Relaxed crystal structures

TiNbS4 (C2/m), relaxed in r2SCAN+rVV10:
{"group": "C2/m", "cell": {"a": 13.057, "b": 3.382, "c": 5.877, "beta": 116.57}, "sites": [["Ti", "2a", 0, 0, 0], ["Nb", "2d", 0, 0.5, 0.5], ["S", "4i", 0.1274, 0, 0.7987], ["S", "4i", 0.3753, 0, 0.7129]]}

TiTaS4 (C2/m), relaxed in r2SCAN+rVV10:
{"group": "C2/m", "cell": {"a": 13.096, "b": 3.383, "c": 5.869, "beta": 116.52}, "sites": [["Ti", "2a", 0, 0, 0], ["Ta", "2d", 0, 0.5, 0.5], ["S", "4i", 0.1264, 0, 0.7954], ["S", "4i", 0.376, 0, 0.7114]]}

TaNbS4 (P-6m2), relaxed in r2SCAN+rVV10:
{"group": "P-6m2", "cell": {"a": 3.332, "c": 12.191}, "sites": [["Nb", "1a", 0, 0, 0], ["Ta", "1b", 0, 0, 0.5], ["S", "2h", "1/3", "2/3", 0.1281], ["S", "2i", "2/3", "1/3", 0.3725]]}

TaWS4 (Pmma), relaxed in r2SCAN+rVV10:
{"group": "Pmma", "cell": {"a": 12.305, "b": 3.254, "c": 5.645}, "sites": [["Ta", "2e", 0.25, 0, 0.3278], ["W", "2f", 0.25, 0.5, 0.8357], ["S", "4i", 0.1256, 0, 0.6701], ["S", "4j", 0.1231, 0.5, 0.1622]]}

PaHfS4 (C2/m), relaxed in r2SCAN+rVV10:
{"group": "C2/m", "cell": {"a": 13.401, "b": 3.786, "c": 6.706, "beta": 119.11}, "sites": [["Hf", "2a", 0, 0, 0], ["Pa", "2d", 0, 0.5, 0.5], ["S", "4i", 0.1231, 0, 0.8111], ["S", "4i", 0.38, 0, 0.728]]}
